Relaxed point defects in Mg2W3O8 (P63mc)

Each is one defect in a periodic cell, named by the atoms that it adds and removes. Nearby atoms may have rearranged, and its site needn't be the most stable one. Unless it was free, the lattice is the bulk crystal's, which may come from another functional.

One W vacancy (Mg12O48W17, charge -1, atomic moments summing to 0.9 μB), loosely relaxed in r2SCAN:
77
Lattice="0 0 9.9552 8.6553 4.9971 0 0 9.9943 0" pbc="T T T"
Mg 5.769 6.665 0.137
Mg 8.652 11.656 0.136
Mg 2.837 1.691 0.179
O 1.406 5.835 1.317
O 4.327 5.829 1.291
O 7.188 5.857 1.319
O 5.566 8.292 1.309
O 7.144 11.019 1.313
O 8.653 13.324 1.286
O 0.171 3.229 1.442
O 2.914 3.32 1.359
O 5.76 3.358 1.433
O 2.855 8.324 1.428
O 1.467 10.805 1.374
O 4.262 10.865 1.368
W 4.564 9.216 2.404
W 5.841 11.427 2.404
W 4.148 4.284 2.48
W 7.406 4.277 2.49
W 2.88 6.435 2.493
W 1.255 9.242 2.479
W 1.528 4.292 2.551
W 8.581 6.534 2.55
O 1.389 2.526 3.636
O 5.773 4.877 3.636
O 1.544 7.558 3.648
O 4.221 7.552 3.644
O 2.904 9.831 3.603
O 4.477 12.557 3.606
O 7.115 12.558 3.646
O 5.722 10.02 3.738
O 0.208 4.881 3.766
O 7.414 7.368 3.767
O 2.915 4.971 3.938
O 0.05 9.984 3.929
Mg 5.775 6.675 4.436
Mg 2.932 11.631 4.398
Mg 8.647 11.641 4.437
Mg 8.62 8.348 5.046
Mg 2.888 8.327 5.073
Mg 5.772 13.323 5.072
O 0.004 1.696 6.308
O 1.416 4.142 6.31
O 4.337 4.15 6.29
O 7.197 4.168 6.283
O 2.874 6.672 6.284
O 1.458 9.159 6.291
O 4.311 9.16 6.285
O 7.21 9.162 6.293
O 5.763 11.672 6.284
O 5.76 6.667 6.417
O 2.888 11.657 6.397
O 8.646 11.666 6.417
W 1.26 0.736 7.468
W 2.878 3.537 7.468
W 1.616 5.72 7.465
W 4.138 5.723 7.464
W 7.393 5.734 7.465
W 5.763 8.541 7.469
W 4.502 10.726 7.47
W 7.025 10.726 7.47
W 8.651 13.542 7.463
O 1.543 2.439 8.634
O 4.213 2.433 8.632
O 5.765 5.125 8.623
O 1.327 7.435 8.622
O 4.422 7.432 8.616
O 7.096 7.441 8.636
O 2.883 10.125 8.634
O 8.643 10.121 8.637
O 7.313 12.441 8.617
O 2.879 4.995 8.905
O 8.653 5.003 8.905
O 5.763 9.998 8.911
Mg 5.764 3.336 9.424
Mg 2.877 8.329 9.421
Mg 8.643 8.335 9.482

One interstitial O atom (Mg12O49W18, charge -2), loosely relaxed in r2SCAN:
79
Lattice="0 0 9.9552 8.6553 4.9971 0 0 9.9943 0" pbc="T T T"
Mg 5.758 6.67 0.132
Mg 8.652 11.694 0.134
Mg 3.125 11.629 0.237
O 5.226 11.559 0.482
O 1.41 0.867 1.286
O 2.911 3.383 1.318
O 1.444 5.853 1.274
O 4.315 5.911 1.331
O 7.203 5.92 1.325
O 5.692 8.358 1.251
O 8.632 13.379 1.314
O 2.842 8.34 1.438
O 8.648 8.364 1.43
O 7.399 10.863 1.372
O 5.801 3.626 1.489
O 3.78 10.902 2.032
W 5.693 11.541 2.309
W 0.012 1.508 2.498
W 1.612 4.312 2.487
W 4.147 4.353 2.519
W 7.387 4.36 2.512
W 2.833 6.482 2.51
W 4.471 9.208 2.54
W 1.241 9.321 2.517
W 6.961 9.339 2.474
O 1.367 2.585 3.645
O 1.475 7.529 3.64
O 7.07 12.613 3.586
O 4.465 2.692 3.673
O 5.778 4.966 3.686
O 4.193 7.544 3.719
O 7.318 7.604 3.658
O 8.65 9.865 3.655
O 2.758 9.727 3.822
O 5.703 10.111 3.889
O 0.005 0.064 3.963
O 2.834 5.035 3.952
Mg 2.955 11.604 4.304
Mg 8.561 11.656 4.394
Mg 5.79 6.725 4.461
Mg 0.015 3.324 5.064
Mg 5.777 3.352 5.066
Mg 2.826 8.269 5.131
O 4.325 4.172 6.23
O 7.232 9.125 6.242
O 5.793 11.653 6.23
O 1.403 4.173 6.255
O 2.887 6.663 6.3
O 8.654 6.663 6.295
O 1.461 9.133 6.324
O 4.318 9.106 6.257
O 2.873 11.634 6.339
O 7.214 14.137 6.28
O 5.78 6.615 6.414
O 0.003 6.666 6.385
W 2.87 3.52 7.405
W 5.782 8.511 7.415
W 4.519 10.702 7.406
W 7.03 10.701 7.43
W 1.622 5.71 7.456
W 4.147 5.682 7.463
W 7.4 5.696 7.481
W 1.268 10.722 7.471
W 8.652 13.524 7.473
O 4.219 2.469 8.416
O 1.563 2.426 8.598
O 5.767 5.068 8.624
O 1.347 7.422 8.631
O 4.438 7.411 8.602
O 7.113 7.418 8.611
O 2.924 10.122 8.626
O 8.653 10.099 8.594
O 7.335 12.414 8.585
O 5.782 9.924 8.827
O 2.882 4.943 8.885
O 0.008 9.982 8.918
Mg 0.019 3.319 9.431
Mg 2.904 8.321 9.427
Mg 5.737 13.191 9.492

One interstitial W atom (Mg12O48W19, charge +4), loosely relaxed in r2SCAN:
79
Lattice="0 0 9.9552 8.6553 4.9971 0 0 9.9943 0" pbc="T T T"
Mg 2.839 1.678 0.147
Mg 5.778 6.634 0.101
Mg 0.011 6.702 0.101
O 5.827 8.337 1.235
O 7.246 10.879 1.243
O 2.866 3.296 1.313
O 1.462 5.84 1.269
O 4.373 5.79 1.283
O 4.308 10.819 1.257
O 1.41 0.879 1.371
O 0.012 3.343 1.41
O 7.199 5.819 1.376
O 0.023 8.346 1.376
O 2.94 8.311 1.392
O 5.824 13.326 1.403
W 2.93 6.434 2.44
W 4.579 9.227 2.381
W 7.06 9.334 2.433
W 5.773 11.474 2.396
W 4.144 4.235 2.469
W 1.648 4.312 2.457
W 8.592 6.561 2.517
W 1.326 9.265 2.466
W 7.374 14.239 2.559
O 0.019 4.901 3.612
O 5.725 4.858 3.606
O 1.634 7.576 3.603
O 4.266 7.596 3.595
O 7.321 7.674 3.606
O 4.506 12.514 3.627
O 7.118 12.568 3.618
O 1.349 2.507 3.702
O 2.875 9.97 3.76
O 2.903 5.008 3.896
O 5.763 10.019 3.876
O 8.011 5.322 4.152
Mg 5.821 6.647 4.419
Mg 0.052 6.702 4.398
W 1.235 0.771 4.626
Mg 4.279 10.98 4.853
Mg 5.759 3.409 5.096
Mg 2.954 8.158 5.085
Mg 8.575 8.52 5.115
O 0.041 1.616 6.142
O 1.342 9.253 6.068
O 4.284 9.218 6.23
O 5.663 11.645 6.243
O 4.313 4.142 6.266
O 1.392 4.153 6.257
O 7.164 4.157 6.316
O 2.862 6.645 6.285
O 7.154 9.186 6.287
O 2.805 11.55 6.276
O 5.755 6.665 6.394
O 8.618 11.67 6.38
W 2.849 3.526 7.409
W 1.593 5.694 7.443
W 4.123 5.691 7.446
W 8.631 13.51 7.442
W 1.243 0.719 7.543
W 7.357 5.742 7.454
W 5.718 8.536 7.455
W 6.985 10.748 7.456
W 4.459 10.707 7.556
O 1.318 7.448 8.545
O 7.11 7.446 8.545
O 1.5 2.409 8.593
O 4.162 2.417 8.618
O 5.785 5.122 8.589
O 4.433 7.41 8.584
O 2.825 10.07 8.639
O 8.609 10.151 8.582
O 7.296 12.471 8.571
O 2.854 4.947 8.874
O 8.593 4.968 8.903
O 5.768 9.981 8.921
Mg 5.727 3.335 9.396
Mg 2.883 8.264 9.395
Mg 8.633 8.37 9.393

One interstitial W atom (Mg12O48W19, charge +3, atomic moments summing to 0.9 μB), loosely relaxed in r2SCAN:
79
Lattice="0 0 9.9552 8.6553 4.9971 0 0 9.9943 0" pbc="T T T"
Mg 2.831 1.67 0.146
Mg 5.784 6.638 0.108
Mg 0.013 6.704 0.106
O 5.817 8.338 1.242
O 7.242 10.877 1.242
O 2.869 3.298 1.299
O 1.458 5.832 1.274
O 4.369 5.79 1.276
O 4.311 10.821 1.25
O 1.407 0.879 1.38
O 0.006 3.345 1.41
O 7.2 5.825 1.376
O 0.014 8.349 1.367
O 2.943 8.304 1.392
O 5.821 13.325 1.402
W 2.927 6.427 2.441
W 4.562 9.236 2.393
W 7.054 9.331 2.436
W 5.771 11.477 2.397
W 4.141 4.235 2.465
W 1.647 4.291 2.465
W 8.595 6.558 2.534
W 1.317 9.263 2.477
W 7.385 14.247 2.565
O 0.012 4.911 3.61
O 5.711 4.853 3.607
O 1.634 7.558 3.603
O 4.272 7.582 3.595
O 7.31 7.685 3.611
O 4.499 12.514 3.623
O 7.108 12.563 3.626
O 1.351 2.534 3.684
O 2.912 9.95 3.729
O 2.904 5 3.898
O 5.761 10.026 3.879
O 7.986 5.339 4.167
Mg 5.832 6.638 4.417
Mg 0.047 6.708 4.397
W 1.222 0.752 4.662
Mg 4.259 10.98 4.842
Mg 5.757 3.408 5.086
Mg 2.95 8.171 5.076
Mg 8.593 8.504 5.104
O 1.406 9.187 6.105
O 0.014 1.696 6.177
O 4.295 9.216 6.229
O 5.66 11.642 6.238
O 4.315 4.142 6.269
O 1.399 4.166 6.255
O 7.167 4.157 6.291
O 2.87 6.646 6.282
O 7.16 9.189 6.282
O 2.81 11.553 6.27
O 5.748 6.665 6.394
O 8.616 11.665 6.38
W 2.847 3.529 7.412
W 1.597 5.703 7.444
W 4.123 5.694 7.448
W 7.357 5.735 7.445
W 8.624 13.516 7.435
W 1.243 0.722 7.511
W 5.728 8.535 7.454
W 6.987 10.746 7.453
W 4.46 10.705 7.555
O 1.51 2.411 8.592
O 4.17 2.42 8.612
O 5.781 5.122 8.592
O 1.316 7.446 8.555
O 4.43 7.414 8.583
O 7.106 7.445 8.555
O 2.831 10.078 8.636
O 8.611 10.146 8.581
O 7.294 12.464 8.573
O 2.855 4.95 8.877
O 8.603 4.975 8.885
O 5.77 9.981 8.92
Mg 5.731 3.335 9.398
Mg 2.878 8.273 9.396
Mg 8.637 8.361 9.393

O in place of one Mg atom (Mg11O49W18, charge +2), loosely relaxed in r2SCAN:
78
Lattice="0 0 9.9552 8.6553 4.9971 0 0 9.9943 0" pbc="T T T"
Mg 5.842 6.699 0.121
Mg 2.82 1.735 0.167
O 0.052 3.356 0.163
Mg 0.031 6.581 0.165
O 7.22 5.813 1.318
O 4.373 5.852 1.304
O 0.009 8.289 1.303
O 5.763 8.34 1.305
O 1.451 10.821 1.332
O 7.218 10.833 1.323
O 4.3 10.851 1.304
O 2.899 3.337 1.358
O 1.458 5.838 1.354
O 2.889 8.328 1.429
O 5.779 13.324 1.427
O 0.063 3.333 1.569
W 1.662 4.293 2.539
W 4.185 4.294 2.496
W 8.652 6.419 2.518
W 2.93 6.468 2.497
W 1.259 9.241 2.484
W 4.497 9.281 2.483
W 7.003 9.278 2.509
W 5.756 11.455 2.481
W 7.404 14.233 2.487
O 5.792 4.857 3.648
O 4.221 7.579 3.647
O 7.323 7.558 3.641
O 1.337 2.562 3.655
O 0.002 4.869 3.653
O 1.564 7.561 3.654
O 2.878 9.858 3.651
O 7.093 12.547 3.655
O 4.453 12.56 3.656
O 0.004 9.962 3.941
O 5.747 10.008 3.937
O 2.93 5.015 3.951
Mg 0.003 6.663 4.388
Mg 5.767 6.657 4.39
Mg 2.893 11.659 4.384
Mg 0.018 3.336 5.065
Mg 2.848 8.334 5.09
Mg 5.76 13.288 5.103
O 8.637 6.667 6.228
O 7.213 9.146 6.227
O 1.448 4.172 6.259
O 4.352 4.16 6.273
O 2.902 6.685 6.26
O 4.255 9.131 6.321
O 7.163 14.124 6.311
O 5.78 6.678 6.359
O 2.899 11.638 6.369
O 8.616 11.675 6.371
O 1.429 9.141 6.452
O 5.734 11.643 6.496
W 2.906 3.572 7.432
W 1.668 5.744 7.42
W 4.169 5.739 7.447
W 7.366 5.753 7.433
W 5.782 8.499 7.421
W 1.224 0.866 7.48
W 7.166 10.619 7.495
W 4.384 10.685 7.48
W 8.58 13.479 7.476
O 1.575 2.39 8.482
O 7.024 7.408 8.457
O 8.63 10.157 8.487
O 4.173 2.43 8.61
O 5.779 5.116 8.598
O 1.309 7.403 8.608
O 4.437 7.454 8.59
O 2.903 10.103 8.608
O 7.324 12.441 8.595
O 5.752 10.184 8.835
O 2.888 5.007 8.875
O 0.096 9.922 8.859
Mg 5.731 3.327 9.421
Mg 2.861 8.282 9.43

O in place of one Mg atom (Mg11O49W18, charge +4, atomic moments summing to 1.9 μB), loosely relaxed in r2SCAN:
78
Lattice="0 0 9.9552 8.6553 4.9971 0 0 9.9943 0" pbc="T T T"
Mg 2.834 1.69 0.121
Mg 8.636 11.571 0.133
Mg 5.673 6.622 0.21
O 2.897 3.306 1.33
O 4.286 10.837 1.315
O 8.64 13.271 1.312
O 1.423 0.829 1.424
O 4.304 5.821 1.423
O 7.102 5.803 1.421
O 1.413 5.853 1.35
O 2.873 8.326 1.431
O 5.732 8.264 1.363
O 7.196 10.819 1.443
O 0.033 3.347 1.489
O 5.76 13.304 1.457
W 4.146 4.216 2.523
W 1.623 4.26 2.477
W 2.833 6.491 2.521
W 8.566 6.548 2.475
W 7.072 9.133 2.468
W 1.246 9.205 2.479
W 4.485 9.276 2.497
W 5.702 11.458 2.5
W 7.405 14.217 2.508
O 1.302 2.582 3.613
O 0.003 4.83 3.617
O 2.873 9.841 3.631
O 4.418 12.526 3.644
O 5.771 4.837 3.662
O 7.274 7.529 3.691
O 1.518 7.563 3.669
O 4.188 7.574 3.656
O 7.083 12.563 3.651
O 0.108 0.096 3.878
O 2.959 5.054 3.93
O 5.917 10.024 3.876
Mg 2.822 1.645 4.421
Mg 8.606 11.603 4.422
Mg 5.705 6.623 4.478
Mg 0.007 3.353 5.136
Mg 5.792 3.366 5.144
Mg 2.858 8.335 5.177
O 0.086 1.638 6.185
O 4.296 9.249 6.232
O 7.185 9.249 6.189
O 1.451 4.192 6.27
O 4.357 4.202 6.282
O 5.781 11.743 6.29
O 2.873 1.734 6.376
O 7.175 4.186 6.449
O 0.04 6.734 6.386
O 2.918 6.708 6.442
O 5.84 6.662 6.439
O 1.449 9.153 6.475
W 2.906 3.588 7.447
W 5.737 8.628 7.391
W 4.504 10.789 7.449
W 7.035 10.751 7.421
W 1.308 0.915 7.493
W 1.552 5.695 7.521
W 4.25 5.73 7.486
W 7.485 5.859 7.536
W 8.628 13.478 7.492
O 7.525 7.827 8.158
O 1.594 2.434 8.547
O 0.008 5.216 8.531
O 4.203 2.489 8.613
O 5.764 5.115 8.621
O 1.343 7.433 8.614
O 4.564 7.476 8.631
O 2.927 10.162 8.602
O 7.344 12.484 8.639
O 0.283 9.838 8.849
O 2.918 5.131 8.897
O 5.793 10.023 8.857
O 7.43 6.907 9.263
Mg 5.749 3.327 9.422
Mg 2.921 8.351 9.362

O in place of one Mg atom (Mg11O49W18, charge +1, atomic moments summing to 2.9 μB), loosely relaxed in r2SCAN:
78
Lattice="0 0 9.9552 8.6553 4.9971 0 0 9.9943 0" pbc="T T T"
Mg 2.822 1.714 0.125
O 0.05 3.36 0.145
Mg 0.007 6.594 0.134
Mg 5.831 6.697 0.117
O 1.452 5.834 1.339
O 4.371 5.849 1.308
O 7.206 5.822 1.332
O 0.002 8.288 1.309
O 5.765 8.333 1.318
O 1.444 10.823 1.319
O 7.219 10.834 1.332
O 4.299 10.853 1.307
O 2.901 3.329 1.35
O 2.889 8.33 1.425
O 5.777 13.325 1.429
O 0.05 3.357 1.551
W -0.001 1.416 2.52
W 1.664 4.289 2.535
W 4.178 4.288 2.494
W 2.92 6.462 2.486
W 1.258 9.248 2.481
W 4.494 9.282 2.483
W 6.999 9.283 2.517
W 5.755 11.458 2.487
W 7.399 14.24 2.491
O 1.566 7.556 3.64
O 4.223 7.575 3.642
O 7.322 7.559 3.646
O 2.878 9.861 3.639
O 1.338 2.558 3.654
O 4.45 2.571 3.655
O 0.002 4.873 3.656
O 5.791 4.86 3.659
O 7.096 12.552 3.661
O 2.931 5.024 3.947
O 0.005 9.956 3.941
O 5.739 10.011 3.939
Mg 0.009 6.666 4.408
Mg 5.766 6.661 4.407
Mg 2.894 11.656 4.407
Mg 0.006 3.335 5.079
Mg 2.876 8.317 5.088
Mg 5.775 13.315 5.134
O 1.443 4.157 6.245
O 8.643 6.665 6.226
O 7.21 9.154 6.241
O 4.341 4.149 6.297
O 2.897 6.671 6.281
O 1.464 9.138 6.317
O 4.286 9.156 6.284
O 7.193 4.153 6.386
O 5.766 6.674 6.368
O 2.879 11.633 6.371
O 5.766 11.668 6.397
O 8.647 11.673 6.378
W 1.234 0.771 7.438
W 1.632 5.704 7.432
W 5.763 8.536 7.421
W 2.861 3.526 7.454
W 4.153 5.719 7.46
W 7.373 5.813 7.469
W 0.025 8.497 7.473
W 4.436 10.71 7.47
W 7.109 10.671 7.481
O 1.602 2.362 8.508
O 7.037 7.4 8.484
O 8.64 10.192 8.51
O 5.764 5.124 8.611
O 1.334 7.446 8.606
O 4.44 7.445 8.595
O 2.886 10.094 8.595
O 4.214 12.416 8.61
O 7.327 12.43 8.604
O 2.874 4.985 8.888
O 8.575 4.957 8.877
O 5.759 10.076 8.873
Mg 5.766 3.33 9.409
Mg 2.898 8.31 9.422

O in place of one Mg atom (Mg11O49W18, charge -1, atomic moments summing to 1 μB), loosely relaxed in r2SCAN:
78
Lattice="0 0 9.9552 8.6553 4.9971 0 0 9.9943 0" pbc="T T T"
Mg 2.83 1.699 0.131
Mg 0.006 6.582 0.128
Mg 5.847 6.702 0.194
O 1.439 0.842 1.324
O 2.881 3.316 1.329
O 1.429 5.835 1.336
O 4.346 5.84 1.308
O 4.298 10.834 1.305
O 7.218 10.819 1.322
O 8.651 13.292 1.304
O 5.77 3.331 1.438
O 7.166 5.798 1.401
O 2.887 8.327 1.438
O 5.723 8.297 1.401
O 0.012 3.336 1.627
W 0 1.456 2.516
W 1.619 4.264 2.508
W 4.144 4.278 2.499
W 2.894 6.446 2.503
W 1.252 9.255 2.492
W 4.488 9.292 2.519
W 7.03 9.262 2.512
W 5.756 11.443 2.492
W 7.409 14.226 2.517
O 1.347 2.558 3.68
O 4.427 2.563 3.659
O 0.003 4.883 3.678
O 5.769 4.852 3.672
O 1.55 7.552 3.668
O 4.201 7.568 3.678
O 7.316 7.553 3.69
O 2.857 9.869 3.675
O 7.089 12.53 3.667
O 5.754 10.013 3.95
O 2.896 5 3.95
O 0.01 9.964 3.95
Mg 5.754 6.654 4.406
Mg 2.887 11.658 4.441
Mg 8.65 11.663 4.434
Mg 0.014 3.344 5.091
Mg 5.752 3.321 5.087
Mg 2.864 8.331 5.107
O 0.056 1.636 6.185
O 4.285 9.223 6.243
O 7.204 9.216 6.183
O 7.234 14.101 6.235
O 1.458 4.179 6.27
O 4.362 4.184 6.301
O 2.907 6.697 6.313
O 5.776 11.713 6.307
O 2.895 1.691 6.401
O 0.023 6.692 6.392
O 5.775 6.653 6.359
O 1.485 9.153 6.395
W 7.413 5.699 7.374
W 5.753 8.58 7.377
W 7.064 10.705 7.444
W 1.28 0.831 7.478
W 2.898 3.565 7.469
W 1.621 5.725 7.479
W 4.17 5.749 7.469
W 4.52 10.746 7.468
W 8.64 13.499 7.473
O 7.199 7.474 8.253
O 1.59 2.403 8.535
O 0.005 5.223 8.541
O 4.237 2.452 8.641
O 5.838 5.166 8.616
O 1.354 7.464 8.632
O 4.511 7.459 8.623
O 2.9 10.126 8.614
O 7.324 12.48 8.61
O 2.894 5.01 8.916
O 0.06 9.993 8.866
O 5.794 9.971 8.874
Mg 5.774 3.37 9.435
Mg 2.93 8.337 9.426
O 7.541 7.695 9.598

O in place of one W atom (Mg12O49W17, charge -2), loosely relaxed in r2SCAN:
78
Lattice="0 0 9.9552 8.6553 4.9971 0 0 9.9943 0" pbc="T T T"
Mg 5.763 6.623 0.115
Mg 0.037 6.691 0.117
Mg 2.882 1.666 0.213
O 5.168 8.223 1.062
O 7.051 11.355 1.123
O 2.908 3.318 1.334
O 1.37 5.804 1.309
O 4.279 5.839 1.261
O 7.19 5.905 1.311
O 1.461 10.81 1.334
O 8.613 13.359 1.263
O 0.174 3.227 1.446
O 5.698 3.393 1.457
O 2.766 8.353 1.459
O 4.29 10.853 1.493
W 4.121 4.319 2.474
W 7.376 4.333 2.483
W 2.816 6.429 2.478
W 4.533 9.13 2.466
W 1.194 9.26 2.477
O 6.403 9.593 2.477
W 5.905 11.483 2.481
W 1.562 4.26 2.555
W 8.629 6.506 2.555
O 4.505 2.707 3.599
O 4.265 7.572 3.645
O 2.791 9.74 3.593
O 1.474 2.476 3.654
O 5.783 4.908 3.662
O 1.527 7.527 3.665
O 7.115 12.507 3.662
O 0.227 4.838 3.797
O 7.459 7.384 3.789
O 2.911 5.036 3.947
O 5.003 10.437 3.959
O 8.626 14.954 3.951
Mg 3.122 11.524 4.348
Mg 0.028 6.591 4.449
Mg 5.843 6.675 4.443
Mg 0.044 3.304 5.041
Mg 5.791 3.355 5.082
Mg 2.873 8.301 5.081
O 0.051 1.677 6.325
O 1.454 4.113 6.327
O 4.368 4.112 6.291
O 2.915 6.637 6.273
O 1.506 9.149 6.295
O 4.339 9.127 6.288
O 7.249 9.144 6.27
O 5.807 11.669 6.294
O 7.248 14.142 6.281
O 5.806 6.634 6.413
O 0.043 6.65 6.42
O 2.938 11.629 6.4
W 2.918 3.506 7.477
W 1.666 5.696 7.471
W 4.18 5.687 7.456
W 7.442 5.705 7.471
W 0.051 8.53 7.464
W 5.809 8.518 7.456
W 1.31 10.711 7.48
W 4.55 10.698 7.469
W 7.07 10.701 7.461
O 1.584 2.417 8.644
O 0.03 5.108 8.631
O 5.807 5.074 8.62
O 1.401 7.427 8.623
O 4.456 7.391 8.55
O 7.133 7.418 8.629
O 2.939 10.097 8.646
O 4.263 12.396 8.643
O 7.366 12.433 8.569
O 2.926 4.974 8.907
O 0.041 9.976 8.911
O 5.814 9.968 8.904
Mg 0.02 3.322 9.509
Mg 3 8.301 9.478
Mg 5.838 13.259 9.466

O in place of one W atom (Mg12O49W17, charge -4), loosely relaxed in r2SCAN:
78
Lattice="0 0 9.9552 8.6553 4.9971 0 0 9.9943 0" pbc="T T T"
Mg 2.826 1.698 0.211
Mg 5.767 6.679 0.165
Mg 8.646 11.657 0.161
O 5.192 8.35 0.998
O 6.924 11.299 1.012
O 4.276 5.883 1.248
O 8.578 13.339 1.245
O 2.908 3.359 1.299
O 1.358 5.811 1.333
O 7.183 5.91 1.334
O 1.428 10.789 1.301
O 5.715 3.468 1.443
O 2.731 8.305 1.449
O 4.167 10.922 1.429
O 0.19 3.218 1.455
W 4.558 9.271 2.434
W 5.795 11.388 2.432
W 4.137 4.343 2.462
W 7.361 4.303 2.494
W 2.835 6.46 2.495
W 1.183 9.232 2.464
W 1.591 4.266 2.564
W 8.638 6.477 2.565
O 6.487 9.567 2.786
O 4.481 2.752 3.584
O 4.243 7.571 3.647
O 2.737 9.732 3.585
O 7.103 12.521 3.646
O 1.502 2.461 3.653
O 5.782 4.94 3.67
O 1.494 7.51 3.672
O 0.299 4.825 3.851
O 7.51 7.316 3.855
O 2.938 5.038 3.952
O 8.64 14.92 3.954
O 4.89 10.497 4.075
Mg 3.14 11.511 4.327
Mg 5.82 6.736 4.405
Mg 8.615 11.575 4.408
Mg 0.063 3.293 5.035
Mg 2.892 8.303 5.028
Mg 5.795 13.328 5.028
O 0.064 1.674 6.337
O 1.464 4.106 6.337
O 4.384 4.103 6.286
O 2.93 6.634 6.273
O 1.524 9.142 6.289
O 4.34 9.113 6.297
O 7.261 9.135 6.26
O 5.819 11.672 6.298
O 7.259 14.133 6.276
O 0.059 6.642 6.408
O 5.818 6.624 6.406
O 2.938 11.629 6.406
W 5.819 8.51 7.445
W 7.082 10.695 7.448
W 2.935 3.504 7.476
W 1.685 5.699 7.471
W 4.198 5.678 7.455
W 7.447 5.688 7.471
W 0.067 8.518 7.458
W 1.321 10.698 7.478
W 4.559 10.693 7.458
O 4.469 7.379 8.54
O 7.383 12.429 8.545
O 1.58 2.42 8.64
O 0.042 5.101 8.628
O 5.823 5.056 8.619
O 1.421 7.422 8.621
O 7.145 7.41 8.628
O 2.944 10.091 8.636
O 4.273 12.396 8.632
O 2.943 4.972 8.906
O 0.05 9.96 8.907
O 5.825 9.963 8.881
Mg 0.014 3.325 9.531
Mg 3.059 8.309 9.519
Mg 5.867 13.205 9.507

O in place of one W atom (Mg12O49W17, charge -1, atomic moments summing to 0.9 μB), loosely relaxed in r2SCAN:
78
Lattice="0 0 9.9552 8.6553 4.9971 0 0 9.9943 0" pbc="T T T"
Mg 5.746 6.617 0.086
Mg 0.036 6.684 0.095
Mg 2.885 11.653 0.201
O 5.197 8.2 1.093
O 7.06 11.368 1.121
O 2.906 3.305 1.338
O 1.371 5.802 1.308
O 4.284 5.825 1.266
O 7.177 5.92 1.314
O 8.626 13.351 1.285
O 0.16 3.201 1.448
O 1.48 10.795 1.411
O 5.72 3.403 1.458
O 2.776 8.35 1.455
O 4.303 10.847 1.492
W 4.12 4.301 2.463
W 7.379 4.354 2.459
W 2.822 6.428 2.464
W 4.569 9.134 2.473
W 1.23 9.236 2.478
O 6.433 9.602 2.453
W 5.913 11.475 2.478
W 1.556 4.267 2.56
W 8.581 6.58 2.574
O 1.448 2.478 3.648
O 4.513 2.704 3.6
O 5.812 4.906 3.643
O 4.266 7.584 3.64
O 2.805 9.739 3.592
O 7.121 12.521 3.634
O 1.524 7.535 3.652
O 0.219 4.832 3.795
O 7.438 7.366 3.803
O 2.911 5.03 3.934
O 0.054 9.989 3.923
O 5.033 10.429 3.951
Mg 3.125 11.528 4.36
Mg 0.026 6.591 4.455
Mg 5.803 6.655 4.47
Mg 0.044 3.317 5.08
Mg 5.788 3.35 5.094
Mg 2.874 8.305 5.098
O 0.045 1.677 6.323
O 1.454 4.113 6.329
O 4.363 4.116 6.288
O 2.91 6.635 6.27
O 4.333 9.127 6.294
O 7.238 9.144 6.266
O 1.5 9.151 6.293
O 5.802 11.669 6.296
O 7.251 14.149 6.268
O 5.801 6.634 6.42
O 0.038 6.651 6.416
O 2.932 11.629 6.401
W 2.917 3.508 7.48
W 1.664 5.697 7.471
W 4.173 5.686 7.458
W 7.438 5.702 7.473
W 0.044 8.531 7.461
W 5.803 8.521 7.459
W 1.302 10.71 7.481
W 4.544 10.7 7.473
W 7.063 10.7 7.46
O 0.025 5.108 8.629
O 5.804 5.073 8.62
O 1.389 7.425 8.622
O 4.45 7.391 8.556
O 7.124 7.414 8.63
O 4.255 12.394 8.646
O 7.365 12.433 8.567
O 1.58 2.413 8.651
O 2.929 10.101 8.654
O 2.921 4.977 8.911
O 0.035 9.973 8.917
O 5.812 9.97 8.906
Mg 0.011 3.322 9.483
Mg 2.98 8.3 9.454
Mg 5.83 13.257 9.452

Mg in place of one O atom (Mg13O47W18, charge +4), loosely relaxed in r2SCAN:
78
Lattice="0 0 9.9552 8.6553 4.9971 0 0 9.9943 0" pbc="T T T"
Mg 0.029 3.356 0.027
Mg 2.893 1.678 0.164
Mg 0.002 6.684 0.166
Mg 5.769 6.681 0.17
O 4.318 5.842 1.338
O 4.329 10.841 1.343
O 8.654 13.348 1.341
O 1.471 0.861 1.388
O 2.89 3.319 1.378
O 1.42 5.866 1.381
O 7.179 5.856 1.39
O 5.761 8.314 1.397
O 7.237 10.867 1.391
O 5.773 3.347 1.49
O 2.887 8.348 1.488
W 1.498 4.208 2.507
W 4.137 4.292 2.513
W 7.403 4.284 2.519
W 2.886 6.461 2.514
W 8.654 6.626 2.503
W 7.173 9.208 2.503
W 1.251 9.282 2.515
W 4.509 9.295 2.52
W 5.761 11.46 2.517
O 5.74 4.883 3.647
O 1.535 7.603 3.644
O 4.198 7.555 3.646
O 2.911 9.885 3.644
O 4.449 12.545 3.644
O 7.114 12.597 3.644
O 1.343 2.572 3.706
O 0 4.901 3.706
O 7.308 7.567 3.704
O 0 0.144 3.912
O 2.789 4.962 3.918
O 5.884 9.94 3.911
Mg 5.733 6.661 4.513
Mg 2.912 11.66 4.515
Mg 8.654 11.711 4.515
Mg 8.653 8.342 5.033
Mg 5.769 3.351 5.136
Mg 2.884 8.343 5.136
O 4.342 4.183 6.315
O 7.206 4.169 6.317
O 2.894 6.693 6.317
O 1.449 9.167 6.314
O 4.315 9.178 6.315
O 5.766 11.687 6.313
O 0.001 1.738 6.374
O 1.395 4.154 6.375
O 7.261 9.152 6.375
O 2.876 1.69 6.478
O 0.002 6.667 6.479
O 5.782 6.687 6.48
W 2.944 3.573 7.527
W 7.38 5.687 7.528
W 1.668 5.784 7.527
W 4.161 5.75 7.507
W 0.001 8.538 7.505
W 5.715 8.571 7.528
W 1.28 10.684 7.526
W 4.496 10.748 7.504
W 6.991 10.783 7.528
Mg 8.653 8.346 7.555
O 1.449 2.515 8.675
O 4.197 2.465 8.681
O 0.004 5.019 8.677
O 5.795 5.156 8.684
O 1.334 7.423 8.682
O 4.464 7.462 8.685
O 7.211 7.51 8.674
O 2.863 10.153 8.683
O 7.325 12.419 8.684
O 2.926 5.036 8.958
O 0.004 9.967 8.957
O 5.731 10.037 8.958
Mg 5.772 3.35 9.465
Mg 2.887 8.346 9.464
